Relaxed structures from a DFT study of SiH3 adsorbed on Ru(0001) precovered with 11.8 O per nm²

They can include metastable forms and reference structures, such as a clean host or a free molecule. Learned potentials proposed many of the starting structures, and made any amorphous part.

A slab (H3O12Ru64Si), relaxed in rev-vdW-DF2 with the first 32 atoms held:
80
Lattice="10.8425 0 0 -5.4212 9.3898 0 0 0 22.5" pbc="T T F"
Ru 0 1.565 6
Ru 2.711 1.565 6
Ru 5.421 1.565 6
Ru 8.132 1.565 6
Ru -1.355 3.912 6
Ru 1.355 3.912 6
Ru 4.066 3.912 6
Ru 6.777 3.912 6
Ru -2.711 6.26 6
Ru 0 6.26 6
Ru 2.711 6.26 6
Ru 5.421 6.26 6
Ru -4.066 8.607 6
Ru -1.355 8.607 6
Ru 1.355 8.607 6
Ru 4.066 8.607 6
Ru 1.355 0.783 8.138
Ru 4.066 0.783 8.138
Ru 6.777 0.783 8.138
Ru 9.487 0.783 8.138
Ru 0 3.13 8.138
Ru 2.711 3.13 8.138
Ru 5.421 3.13 8.138
Ru 8.132 3.13 8.138
Ru -1.355 5.477 8.138
Ru 1.355 5.477 8.138
Ru 4.066 5.477 8.138
Ru 6.777 5.477 8.138
Ru -2.711 7.825 8.138
Ru 0 7.825 8.138
Ru 2.711 7.825 8.138
Ru 5.421 7.825 8.138
Ru -1.344 3.923 10.237
Ru -1.355 8.608 10.243
Ru 4.056 8.61 10.245
Ru -0.01 1.58 10.267
Ru 2.705 1.573 10.265
Ru 5.408 1.568 10.252
Ru 8.137 1.584 10.276
Ru 1.355 3.913 10.278
Ru 4.056 3.913 10.261
Ru 6.79 3.91 10.273
Ru -2.7 6.257 10.263
Ru -0.005 6.259 10.263
Ru 2.703 6.257 10.261
Ru 5.406 6.264 10.266
Ru -4.071 8.608 10.292
Ru 1.351 8.591 10.272
Ru 5.451 3.115 12.343
Ru 4.108 0.769 12.397
Ru 6.752 0.782 12.362
Ru 9.44 0.766 12.405
Ru 6.78 5.455 12.409
Ru 0.021 7.857 12.408
Ru 2.68 7.855 12.409
Ru 1.347 0.783 12.49
Ru -0.037 3.113 12.48
Ru 2.73 3.112 12.48
Ru 8.04 3.093 12.453
Ru -1.382 5.455 12.477
Ru 1.353 5.499 12.473
Ru 4.078 5.458 12.476
Ru -2.703 7.825 12.503
Ru 5.401 7.827 12.505
O -0.086 1.544 13.674
O 2.794 1.542 13.665
O 4.183 3.835 13.665
O -1.446 3.866 13.678
O 1.351 3.915 13.678
O -2.747 6.203 13.685
O 5.453 6.196 13.674
O 0.007 6.32 13.664
O 2.694 6.321 13.669
O -4.071 8.613 13.7
O -1.249 8.661 13.686
O 3.948 8.657 13.69
H 6.669 0.498 14.085
Si 7.197 2.047 14.475
H 6.055 2.562 15.286
H 8.324 1.692 15.385

A slab (H3O12Ru64Si), relaxed in rev-vdW-DF2 with the first 32 atoms held:
80
Lattice="10.8425 0 0 -5.4212 9.3898 0 0 0 22.5" pbc="T T F"
Ru 0 1.565 6
Ru 2.711 1.565 6
Ru 5.421 1.565 6
Ru 8.132 1.565 6
Ru -1.355 3.912 6
Ru 1.355 3.912 6
Ru 4.066 3.912 6
Ru 6.777 3.912 6
Ru -2.711 6.26 6
Ru 0 6.26 6
Ru 2.711 6.26 6
Ru 5.421 6.26 6
Ru -4.066 8.607 6
Ru -1.355 8.607 6
Ru 1.355 8.607 6
Ru 4.066 8.607 6
Ru 1.355 0.783 8.138
Ru 4.066 0.783 8.138
Ru 6.777 0.783 8.138
Ru 9.487 0.783 8.138
Ru 0 3.13 8.138
Ru 2.711 3.13 8.138
Ru 5.421 3.13 8.138
Ru 8.132 3.13 8.138
Ru -1.355 5.477 8.138
Ru 1.355 5.477 8.138
Ru 4.066 5.477 8.138
Ru 6.777 5.477 8.138
Ru -2.711 7.825 8.138
Ru 0 7.825 8.138
Ru 2.711 7.825 8.138
Ru 5.421 7.825 8.138
Ru -0.003 1.562 10.247
Ru 8.132 1.555 10.235
Ru 1.356 3.917 10.247
Ru 0.008 6.264 10.235
Ru 2.708 1.567 10.294
Ru 5.414 1.567 10.272
Ru -1.359 3.915 10.322
Ru 4.057 3.914 10.266
Ru 6.763 3.918 10.273
Ru -2.723 6.269 10.273
Ru 2.701 6.251 10.265
Ru 5.415 6.264 10.254
Ru -4.072 8.614 10.266
Ru -1.361 8.613 10.272
Ru 1.343 8.614 10.268
Ru 4.069 8.62 10.265
Ru 6.801 0.737 12.417
Ru 9.465 0.765 12.399
Ru -0.029 3.147 12.406
Ru 8.153 3.139 12.423
Ru -1.353 5.454 12.424
Ru 1.359 5.506 12.399
Ru 4.024 5.525 12.42
Ru 0.052 7.826 12.417
Ru 2.713 7.824 12.35
Ru 5.359 7.837 12.421
Ru 1.324 0.773 12.479
Ru 4.094 0.766 12.478
Ru 5.419 3.133 12.508
Ru 2.703 3.162 12.479
Ru 6.793 5.468 12.482
Ru -2.715 7.825 12.508
O 5.478 1.501 13.68
O 8.15 1.526 13.655
O -0.078 1.58 13.658
O 2.708 1.566 13.668
O 6.837 3.9 13.69
O 1.304 3.972 13.658
O 4.028 4.003 13.689
O -2.669 6.214 13.69
O 0.043 6.264 13.655
O 5.34 6.306 13.666
O -4.164 8.595 13.69
O -1.273 8.59 13.679
Si 2.669 7.846 14.846
H 1.44 8.536 15.341
H 2.679 6.441 15.357
H 3.873 8.565 15.362

A slab (H3O12Ru64Si), relaxed in rev-vdW-DF2 with the first 32 atoms held:
80
Lattice="10.8425 0 0 -5.4212 9.3898 0 0 0 22.5" pbc="T T F"
Ru 0 1.565 6
Ru 2.711 1.565 6
Ru 5.421 1.565 6
Ru 8.132 1.565 6
Ru -1.355 3.912 6
Ru 1.355 3.912 6
Ru 4.066 3.912 6
Ru 6.777 3.912 6
Ru -2.711 6.26 6
Ru 0 6.26 6
Ru 2.711 6.26 6
Ru 5.421 6.26 6
Ru -4.066 8.607 6
Ru -1.355 8.607 6
Ru 1.355 8.607 6
Ru 4.066 8.607 6
Ru 1.355 0.783 8.138
Ru 4.066 0.783 8.138
Ru 6.777 0.783 8.138
Ru 9.487 0.783 8.138
Ru 0 3.13 8.138
Ru 2.711 3.13 8.138
Ru 5.421 3.13 8.138
Ru 8.132 3.13 8.138
Ru -1.355 5.477 8.138
Ru 1.355 5.477 8.138
Ru 4.066 5.477 8.138
Ru 6.777 5.477 8.138
Ru -2.711 7.825 8.138
Ru 0 7.825 8.138
Ru 2.711 7.825 8.138
Ru 5.421 7.825 8.138
Ru 2.729 1.583 10.219
Ru -2.719 6.27 10.24
Ru 2.715 6.265 10.243
Ru -0.019 1.565 10.307
Ru 5.415 1.566 10.27
Ru 8.124 1.566 10.271
Ru -1.368 3.912 10.269
Ru 1.364 3.904 10.266
Ru 4.057 3.911 10.259
Ru 6.768 3.91 10.254
Ru 5.413 6.237 10.257
Ru -0.006 6.262 10.287
Ru -4.057 8.619 10.258
Ru -1.366 8.619 10.263
Ru 1.351 8.618 10.268
Ru 4.045 8.628 10.279
Ru 5.41 7.785 12.335
Ru 1.33 0.762 12.409
Ru 0 3.119 12.423
Ru 4.087 5.509 12.404
Ru 6.75 5.517 12.395
Ru -2.751 7.808 12.413
Ru 2.741 7.801 12.397
Ru 9.54 0.734 12.539
Ru 4.032 0.767 12.474
Ru 6.768 0.764 12.46
Ru 2.685 3.112 12.482
Ru 8.139 3.148 12.456
Ru 5.415 3.157 12.469
Ru -1.372 5.481 12.503
Ru 1.371 5.474 12.505
Ru -0.006 7.825 12.488
O 8.132 1.571 13.636
O 2.65 1.531 13.686
O 5.41 1.571 13.671
O -1.33 3.86 13.681
O 1.319 3.857 13.696
O 4.075 3.979 13.665
O 6.757 3.988 13.656
O -2.823 6.31 13.695
O 0 6.266 13.699
O 2.819 6.313 13.694
O -1.434 8.587 13.678
O 1.433 8.59 13.665
H 5.355 7.526 14.059
H 9.702 0.324 14.31
Si -5.069 9.156 14.265
H -4.642 9.159 15.689

A slab (H3O12Ru64Si), relaxed in rev-vdW-DF2 with the first 32 atoms held:
80
Lattice="10.8425 0 0 -5.4212 9.3898 0 0 0 22.5" pbc="T T F"
Ru 0 1.565 6
Ru 2.711 1.565 6
Ru 5.421 1.565 6
Ru 8.132 1.565 6
Ru -1.355 3.912 6
Ru 1.355 3.912 6
Ru 4.066 3.912 6
Ru 6.777 3.912 6
Ru -2.711 6.26 6
Ru 0 6.26 6
Ru 2.711 6.26 6
Ru 5.421 6.26 6
Ru -4.066 8.607 6
Ru -1.355 8.607 6
Ru 1.355 8.607 6
Ru 4.066 8.607 6
Ru 1.355 0.783 8.138
Ru 4.066 0.783 8.138
Ru 6.777 0.783 8.138
Ru 9.487 0.783 8.138
Ru 0 3.13 8.138
Ru 2.711 3.13 8.138
Ru 5.421 3.13 8.138
Ru 8.132 3.13 8.138
Ru -1.355 5.477 8.138
Ru 1.355 5.477 8.138
Ru 4.066 5.477 8.138
Ru 6.777 5.477 8.138
Ru -2.711 7.825 8.138
Ru 0 7.825 8.138
Ru 2.711 7.825 8.138
Ru 5.421 7.825 8.138
Ru 5.412 1.584 10.245
Ru 4.082 3.903 10.249
Ru -4.06 8.602 10.25
Ru -1.359 8.608 10.249
Ru 1.357 8.602 10.249
Ru -0.008 1.586 10.258
Ru 2.703 1.572 10.308
Ru 8.126 1.571 10.309
Ru -1.341 3.907 10.256
Ru 1.335 3.912 10.259
Ru 6.756 3.907 10.251
Ru -2.712 6.282 10.253
Ru -0.006 6.3 10.349
Ru 2.696 6.282 10.254
Ru 5.415 6.266 10.303
Ru 4.054 8.606 10.253
Ru 1.372 0.792 12.423
Ru 4.039 0.777 12.417
Ru 6.799 0.774 12.413
Ru 9.467 0.795 12.425
Ru 2.714 3.1 12.426
Ru 8.133 3.101 12.427
Ru -1.355 5.472 12.425
Ru 1.352 5.474 12.429
Ru 4.097 5.472 12.407
Ru 6.743 5.477 12.409
Ru 5.423 7.799 12.418
Ru -0.002 3.135 12.463
Ru 5.418 3.124 12.45
Ru -2.717 7.831 12.454
Ru 2.713 7.831 12.457
Ru 0.003 7.749 12.665
O 5.423 1.542 13.634
O -2.76 6.242 13.639
O 2.764 6.24 13.64
O 4.087 8.607 13.649
O 0.002 1.556 13.654
O -1.368 3.907 13.671
O 1.371 3.904 13.666
O 4.063 3.904 13.659
O 6.781 3.903 13.652
O -4.084 8.607 13.654
O -1.433 8.674 13.718
O 1.436 8.678 13.724
Si 0.003 6.927 15.119
H -1.219 6.146 15.432
H 1.226 6.15 15.442
H -0.004 8.223 15.845

A slab (H3O12Ru64Si), relaxed in rev-vdW-DF2 with the first 32 atoms held:
80
Lattice="10.8425 0 0 -5.4212 9.3898 0 0 0 22.5" pbc="T T F"
Ru 0 1.565 6
Ru 2.711 1.565 6
Ru 5.421 1.565 6
Ru 8.132 1.565 6
Ru -1.355 3.912 6
Ru 1.355 3.912 6
Ru 4.066 3.912 6
Ru 6.777 3.912 6
Ru -2.711 6.26 6
Ru 0 6.26 6
Ru 2.711 6.26 6
Ru 5.421 6.26 6
Ru -4.066 8.607 6
Ru -1.355 8.607 6
Ru 1.355 8.607 6
Ru 4.066 8.607 6
Ru 1.355 0.783 8.138
Ru 4.066 0.783 8.138
Ru 6.777 0.783 8.138
Ru 9.487 0.783 8.138
Ru 0 3.13 8.138
Ru 2.711 3.13 8.138
Ru 5.421 3.13 8.138
Ru 8.132 3.13 8.138
Ru -1.355 5.477 8.138
Ru 1.355 5.477 8.138
Ru 4.066 5.477 8.138
Ru 6.777 5.477 8.138
Ru -2.711 7.825 8.138
Ru 0 7.825 8.138
Ru 2.711 7.825 8.138
Ru 5.421 7.825 8.138
Ru -2.722 6.262 10.248
Ru 2.713 6.263 10.246
Ru 4.059 8.6 10.226
Ru 0.022 1.567 10.28
Ru 2.715 1.569 10.265
Ru 5.42 1.566 10.281
Ru 8.12 1.571 10.256
Ru -1.372 3.915 10.267
Ru 1.371 3.91 10.266
Ru 4.058 3.91 10.264
Ru 6.779 3.906 10.264
Ru 5.416 6.237 10.253
Ru -0.004 6.264 10.293
Ru -4.059 8.625 10.27
Ru -1.361 8.62 10.268
Ru 1.35 8.611 10.262
Ru 9.48 0.764 12.308
Ru 5.405 7.841 12.306
Ru -0.002 3.122 12.405
Ru 4.096 5.529 12.415
Ru 6.74 5.523 12.42
Ru -2.759 7.809 12.408
Ru 2.769 7.816 12.406
Ru 4.045 0.767 12.473
Ru 6.8 0.771 12.478
Ru 2.688 3.122 12.473
Ru 8.149 3.11 12.488
Ru 5.421 3.157 12.472
Ru -1.376 5.48 12.508
Ru 1.365 5.484 12.503
Ru -0.007 7.825 12.489
Ru 1.235 0.744 12.553
O 2.67 1.529 13.665
O 8.254 1.481 13.676
O 5.42 1.571 13.677
O -1.322 3.854 13.682
O 1.322 3.864 13.682
O 4.077 3.985 13.66
O 6.759 3.981 13.669
O -2.82 6.309 13.697
O -0.005 6.27 13.702
O 2.82 6.319 13.691
O -1.44 8.59 13.67
O 1.442 8.586 13.66
H 0.513 0.913 14.103
Si 5.721 8.647 14.508
H -3.971 8.28 15.387
H 4.555 9.025 15.367
